Relaxed structures from a DFT study of NH2NH adsorbed on N/Ti-terminated TiN(100)

They can include metastable forms and reference structures, such as a clean host or a free molecule. Learned potentials proposed many of the starting structures, and made any amorphous part.

A slab (H3N50Ti48), relaxed in rev-vdW-DF2 with the first 48 atoms held:
101
Lattice="10.7848 0 0 -4.148 9.9552 0 0 0 22.5" pbc="T T F"
N 0.01 0 6
Ti 2.084 0.415 6
N 4.158 0.83 6
Ti 6.232 1.244 6
N 8.306 1.659 6
Ti -0.405 2.074 6
N 1.669 2.489 6
Ti 3.743 2.904 6
N 5.817 3.318 6
Ti 7.891 3.733 6
N -0.82 4.148 6
Ti 1.254 4.563 6
N 3.328 4.978 6
Ti 5.402 5.392 6
N 7.476 5.807 6
Ti -1.234 6.222 6
N 0.84 6.637 6
Ti 2.914 7.052 6
N 4.988 7.466 6
Ti 7.062 7.881 6
N -1.649 8.296 6
Ti 0.425 8.711 6
N 2.499 9.126 6
Ti 4.573 9.54 6
Ti 0.01 0 8.115
N 2.084 0.415 8.115
Ti 4.158 0.83 8.115
N 6.232 1.244 8.115
Ti 8.306 1.659 8.115
N -0.405 2.074 8.115
Ti 1.669 2.489 8.115
N 3.743 2.904 8.115
Ti 5.817 3.318 8.115
N 7.891 3.733 8.115
Ti -0.82 4.148 8.115
N 1.254 4.563 8.115
Ti 3.328 4.978 8.115
N 5.402 5.392 8.115
Ti 7.476 5.807 8.115
N -1.234 6.222 8.115
Ti 0.84 6.637 8.115
N 2.914 7.052 8.115
Ti 4.988 7.466 8.115
N 7.062 7.881 8.115
Ti -1.649 8.296 8.115
N 0.425 8.711 8.115
Ti 2.499 9.126 8.115
N 4.573 9.54 8.115
N 0.01 0.002 10.241
Ti 2.086 0.442 10.232
N 4.152 0.833 10.246
Ti 6.219 1.237 10.223
N 8.306 1.658 10.241
Ti -0.39 2.107 10.216
Ti 3.718 2.89 10.231
N 5.818 3.318 10.246
Ti 7.919 3.746 10.219
Ti 1.23 4.537 10.215
N 3.327 4.977 10.24
Ti 5.417 5.4 10.217
N 7.483 5.803 10.246
Ti -1.235 6.187 10.226
N 0.84 6.637 10.241
Ti 2.92 7.062 10.221
N 4.99 7.465 10.239
Ti 7.06 7.866 10.218
N -1.649 8.294 10.246
Ti 0.426 8.726 10.222
N 2.497 9.127 10.241
Ti 4.566 9.531 10.221
N 1.665 2.491 10.255
N -0.819 4.148 10.275
Ti 4.149 0.836 12.245
Ti 8.306 1.655 12.227
Ti 5.816 3.315 12.231
Ti 3.343 4.986 12.219
Ti 7.481 5.803 12.242
Ti 0.845 6.641 12.226
Ti 4.99 7.466 12.235
Ti -1.648 8.298 12.232
Ti 2.497 9.128 12.237
Ti -4.14 9.941 12.222
N -0.422 2.033 12.295
Ti 1.637 2.504 12.337
N 1.29 4.597 12.29
N 2.072 0.409 12.403
N 6.227 1.247 12.389
N 3.743 2.916 12.402
N 7.886 3.725 12.383
N 5.407 5.392 12.386
N -1.228 6.226 12.397
N 2.915 7.053 12.39
N 7.064 7.877 12.386
N 0.421 8.714 12.388
N 4.572 9.539 12.389
Ti -0.82 4.144 12.473
N -0.295 3.766 14.399
N 0.946 3.032 14.517
H 1.68 3.627 14.928
H 0.825 2.227 15.147
H -0.483 4.281 15.264

A slab (H3N50Ti48), relaxed in rev-vdW-DF2 with the first 48 atoms held:
101
Lattice="10.7848 0 0 -4.148 9.9552 0 0 0 22.5" pbc="T T F"
N 0.01 0 6
Ti 2.084 0.415 6
N 4.158 0.83 6
Ti 6.232 1.244 6
N 8.306 1.659 6
Ti -0.405 2.074 6
N 1.669 2.489 6
Ti 3.743 2.904 6
N 5.817 3.318 6
Ti 7.891 3.733 6
N -0.82 4.148 6
Ti 1.254 4.563 6
N 3.328 4.978 6
Ti 5.402 5.392 6
N 7.476 5.807 6
Ti -1.234 6.222 6
N 0.84 6.637 6
Ti 2.914 7.052 6
N 4.988 7.466 6
Ti 7.062 7.881 6
N -1.649 8.296 6
Ti 0.425 8.711 6
N 2.499 9.126 6
Ti 4.573 9.54 6
Ti 0.01 0 8.115
N 2.084 0.415 8.115
Ti 4.158 0.83 8.115
N 6.232 1.244 8.115
Ti 8.306 1.659 8.115
N -0.405 2.074 8.115
Ti 1.669 2.489 8.115
N 3.743 2.904 8.115
Ti 5.817 3.318 8.115
N 7.891 3.733 8.115
Ti -0.82 4.148 8.115
N 1.254 4.563 8.115
Ti 3.328 4.978 8.115
N 5.402 5.392 8.115
Ti 7.476 5.807 8.115
N -1.234 6.222 8.115
Ti 0.84 6.637 8.115
N 2.914 7.052 8.115
Ti 4.988 7.466 8.115
N 7.062 7.881 8.115
Ti -1.649 8.296 8.115
N 0.425 8.711 8.115
Ti 2.499 9.126 8.115
N 4.573 9.54 8.115
Ti 2.049 0.404 10.221
N 4.153 0.828 10.245
Ti 6.241 1.252 10.221
N 8.31 1.656 10.243
Ti -0.401 2.037 10.222
N 1.67 2.49 10.246
Ti 3.751 2.91 10.222
N 5.819 3.318 10.24
Ti 7.889 3.721 10.22
N -0.818 4.142 10.245
Ti 1.257 4.572 10.222
N 3.329 4.978 10.243
Ti 5.4 5.385 10.224
N 7.476 5.812 10.245
Ti -1.231 6.233 10.221
N 0.838 6.638 10.24
Ti 2.908 7.046 10.224
N 4.987 7.466 10.245
Ti 7.057 7.918 10.222
N -1.653 8.298 10.243
Ti 0.415 8.704 10.22
N 2.503 9.127 10.244
Ti 4.607 9.55 10.22
N 0.01 0 10.264
Ti 4.166 0.833 12.23
Ti 8.309 1.659 12.239
Ti 1.671 2.49 12.234
Ti 5.82 3.317 12.237
Ti -0.819 4.155 12.231
Ti 3.329 4.978 12.239
Ti 7.479 5.796 12.228
Ti 0.837 6.638 12.237
Ti 4.988 7.468 12.239
Ti -1.651 8.299 12.238
Ti 2.487 9.123 12.228
N 2.098 0.423 12.363
N 6.232 1.242 12.386
N -0.401 2.09 12.367
N 3.743 2.903 12.387
N 7.895 3.734 12.385
N 1.254 4.563 12.386
N 5.405 5.393 12.389
N -1.236 6.221 12.386
N 2.913 7.054 12.389
N 7.064 7.862 12.356
N 0.424 8.714 12.385
N 4.552 9.533 12.35
Ti 0.008 0.001 12.544
N 6.539 9.834 14.492
H 6.275 7.891 14.933
H 4.887 8.788 14.975
H 0.288 0.546 15.165
N 5.886 8.798 15.226

A slab (H3N50Ti48), relaxed in rev-vdW-DF2 with the first 48 atoms held:
101
Lattice="10.7848 0 0 -4.148 9.9552 0 0 0 22.5" pbc="T T F"
N 0.01 0 6
Ti 2.084 0.415 6
N 4.158 0.83 6
Ti 6.232 1.244 6
N 8.306 1.659 6
Ti -0.405 2.074 6
N 1.669 2.489 6
Ti 3.743 2.904 6
N 5.817 3.318 6
Ti 7.891 3.733 6
N -0.82 4.148 6
Ti 1.254 4.563 6
N 3.328 4.978 6
Ti 5.402 5.392 6
N 7.476 5.807 6
Ti -1.234 6.222 6
N 0.84 6.637 6
Ti 2.914 7.052 6
N 4.988 7.466 6
Ti 7.062 7.881 6
N -1.649 8.296 6
Ti 0.425 8.711 6
N 2.499 9.126 6
Ti 4.573 9.54 6
Ti 0.01 0 8.115
N 2.084 0.415 8.115
Ti 4.158 0.83 8.115
N 6.232 1.244 8.115
Ti 8.306 1.659 8.115
N -0.405 2.074 8.115
Ti 1.669 2.489 8.115
N 3.743 2.904 8.115
Ti 5.817 3.318 8.115
N 7.891 3.733 8.115
Ti -0.82 4.148 8.115
N 1.254 4.563 8.115
Ti 3.328 4.978 8.115
N 5.402 5.392 8.115
Ti 7.476 5.807 8.115
N -1.234 6.222 8.115
Ti 0.84 6.637 8.115
N 2.914 7.052 8.115
Ti 4.988 7.466 8.115
N 7.062 7.881 8.115
Ti -1.649 8.296 8.115
N 0.425 8.711 8.115
Ti 2.499 9.126 8.115
N 4.573 9.54 8.115
N 0.015 0.001 10.244
Ti 2.119 0.424 10.221
Ti 6.197 1.234 10.222
N 8.3 1.658 10.245
Ti -0.396 2.082 10.221
N 1.673 2.486 10.243
Ti 3.747 2.867 10.222
N 5.818 3.319 10.246
Ti 7.899 3.74 10.222
N -0.818 4.147 10.24
Ti 1.252 4.551 10.22
N 3.329 4.972 10.245
Ti 5.405 5.402 10.222
N 7.477 5.808 10.243
Ti -1.237 6.215 10.224
N 0.839 6.642 10.245
Ti 2.917 7.063 10.221
N 4.986 7.468 10.24
Ti 7.056 7.876 10.224
N -1.65 8.295 10.245
Ti 0.421 8.747 10.221
N 2.495 9.128 10.243
Ti 4.563 9.533 10.22
N 4.158 0.83 10.264
Ti 8.313 1.662 12.231
Ti 1.672 2.488 12.239
Ti 5.818 3.32 12.234
Ti -0.818 4.147 12.237
Ti 3.329 4.985 12.231
Ti 7.477 5.808 12.239
Ti 0.842 6.625 12.228
Ti 4.985 7.468 12.237
Ti -1.648 8.297 12.239
Ti 2.497 9.129 12.239
Ti 6.636 9.953 12.228
N 2.064 0.408 12.353
N 6.245 1.253 12.366
N -0.405 2.072 12.386
N 3.747 2.919 12.365
N 7.891 3.733 12.386
N 1.258 4.563 12.385
N 5.402 5.392 12.387
N -1.232 6.223 12.389
N 2.912 7.05 12.386
N 7.061 7.884 12.389
N 0.426 8.69 12.353
N 4.572 9.544 12.385
Ti 4.158 0.829 12.544
N 4.067 0.692 14.492
H -1.751 9.62 14.941
H -0.37 8.709 14.952
H 4.493 1.331 15.168
N -0.76 9.624 15.221
